Relaxed surfaces of Ga3PtNi2 (Cmmm)

Miller indices refer to the conventional cell with roughly a = 5.1 Å, b = 8.8 Å, c = 4.0 Å. A slab's termination, or an adsorbate's site, needn't be the most stable one. Unless it was free, the lattice is the bulk crystal's, which may come from another functional.

A (001) slab (12 Ga, 8 Ni and 4 Pt atoms), relaxed in r2SCAN with the first 12 atoms held:
24
Lattice="5.0354 0 0 -2.5177 4.4547 0 0 0 28.3806" pbc="T T F"
Ga 2.518 1.622 11.156
Ga 0 2.832 11.156
Ga 0 0 13.179
Pt 2.518 0 13.179
Ni -1.259 2.227 13.179
Ni 1.259 2.227 13.179
Ga 2.518 1.622 15.202
Ga 0 2.832 15.202
Ga 0 0 17.225
Pt 2.518 0 17.225
Ni -1.259 2.227 17.225
Ni 1.259 2.227 17.225
Ga 2.518 1.726 7.093
Ga 0 2.729 7.093
Ga 0 0 9.072
Pt 2.518 0 9.077
Ni -1.259 2.227 9.167
Ni 1.259 2.227 9.167
Ga 2.518 1.61 19.255
Ga 0 2.845 19.255
Pt 2.518 0 21.166
Ni -1.259 2.227 21.181
Ni 1.259 2.227 21.181
Ga 0 0 21.395

A (001) slab (24 Ga, 16 Ni and 8 Pt atoms), relaxed in r2SCAN:
48
Lattice="5.0354 0 0 0 8.9094 0 0 0 30.4035" pbc="T T F"
Ga 2.518 1.785 7.174
Ga 0 2.67 7.174
Ga 2.518 4.54 9.006
Ga 0 8.824 9.006
Pt 0 4.466 9.136
Pt 2.518 8.898 9.136
Ni 1.259 2.227 9.196
Ni 3.777 2.227 9.196
Ni 1.259 6.682 9.22
Ni 3.777 6.682 9.22
Ga 0 6.043 11.149
Ga 2.518 7.321 11.149
Ga 2.518 1.598 11.162
Ga 0 2.857 11.162
Ga 0 0.002 13.179
Ni 1.259 2.227 13.176
Ni 3.777 2.227 13.176
Pt 0 4.459 13.188
Ga 2.518 4.452 13.179
Ni 1.259 6.682 13.162
Ni 3.777 6.682 13.162
Pt 2.518 8.905 13.188
Ga 2.518 1.645 15.196
Ga 0 2.81 15.196
Ga 0 6.099 15.207
Ga 2.518 7.265 15.207
Pt 2.518 0.005 17.215
Ni 1.259 2.227 17.241
Ni 3.777 2.227 17.241
Pt 0 4.45 17.215
Ga 2.518 4.457 17.225
Ni 1.259 6.682 17.228
Ni 3.777 6.682 17.228
Ga 0 8.907 17.225
Ga 0 6.053 19.242
Ga 2.518 7.311 19.242
Ga 2.518 1.588 19.255
Ga 0 2.866 19.255
Ni 1.259 2.227 21.183
Ni 3.777 2.227 21.183
Ni 1.259 6.682 21.208
Ni 3.777 6.682 21.208
Pt 2.518 0.011 21.268
Pt 0 4.444 21.268
Ga 0 0.085 21.397
Ga 2.518 4.369 21.397
Ga 0 6.24 23.23
Ga 2.518 7.125 23.23

A (010) slab (9 Ga, 6 Ni and 3 Pt atoms), relaxed in r2SCAN with the first 6 atoms held:
18
Lattice="4.0459 0 0 0 5.0354 0 0 0 25.9618" pbc="T T F"
Ga 2.023 2.518 11.565
Ni 0 1.259 12.17
Ni 0 3.777 12.17
Ga 2.023 0 12.775
Pt 0 0 14.397
Ga 0 2.518 14.397
Ga 2.023 0 7.279
Ni 0 1.189 7.799
Ni 0 3.847 7.799
Ga 2.023 2.518 8.133
Pt 0 2.518 9.932
Ga 0 0 9.992
Ga 2.023 0 16.042
Ni 0 1.262 16.622
Ni 0 3.773 16.622
Ga 2.023 2.518 17.315
Ga 0 0 18.796
Pt 0 2.518 18.839

A (041) slab (18 Ga, 12 Ni and 6 Pt atoms), relaxed in r2SCAN:
36
Lattice="5.0354 0 0 -2.5177 9.2369 0 0 0 24.8673" pbc="T T F"
Ga -0.001 1.241 7.116
Ga 0 7.965 7.642
Pt 2.518 8.103 7.602
Ni 1.341 3.237 7.74
Ni 3.693 3.237 7.741
Ga 2.518 5.326 7.884
Ga -0.001 4.762 8.989
Ni -1.268 6.785 9.434
Ni 1.268 6.785 9.433
Ga 2.517 2.1 9.586
Pt 0 2.161 9.56
Ga 2.518 8.821 10.044
Ga -0.001 8.24 11.013
Pt 0.001 5.698 11.401
Ga 2.519 5.682 11.387
Ni 1.258 1.057 11.512
Ni 3.777 1.057 11.511
Ga 0 3.124 11.933
Ga 2.518 2.568 12.934
Ni -1.259 4.636 13.356
Ni 1.26 4.636 13.356
Ga -0.001 0.011 13.48
Pt -0.001 9.232 13.467
Ga 0.001 6.689 13.854
Ga 2.518 6.109 14.823
Pt 2.518 3.531 15.307
Ga 0 3.593 15.281
Ni -1.268 8.145 15.434
Ni 1.268 8.145 15.434
Ga 2.518 0.93 15.878
Ga 0 0.367 16.983
Ni 1.176 2.455 17.127
Ni 3.86 2.456 17.127
Ga 0 6.964 17.226
Pt 2.517 6.827 17.266
Ga 2.518 4.452 17.752

A (110) slab (12 Ga, 8 Ni and 4 Pt atoms), relaxed in r2SCAN with the first 12 atoms held:
24
Lattice="4.0459 0 0 0 5.117 0 0 0 30.3613" pbc="T T F"
Ga 2.023 2.466 11.494
Ni 0 1.32 12.292
Pt 0 3.878 12.292
Ga 2.023 0.174 13.09
Ni 0 0.081 14.484
Ga 0 2.639 14.484
Ga 2.023 5.105 15.877
Pt 0 1.401 16.676
Ni 0 3.959 16.676
Ga 2.023 2.813 17.474
Ga 0 0.162 18.868
Ni 0 2.72 18.868
Ga 2.023 5.031 7.371
Pt 0 1.24 7.943
Ni 0 3.861 8.017
Ga 2.023 2.642 8.599
Ga 0 0.034 10.138
Ni 0 2.577 10.087
Ga 2.023 2.603 20.254
Ni 0 1.445 21.015
Pt 0 4.016 21.079
Ga 2.023 0.357 21.982
Ni 0 0.278 23.207
Ga 0 2.688 23.221
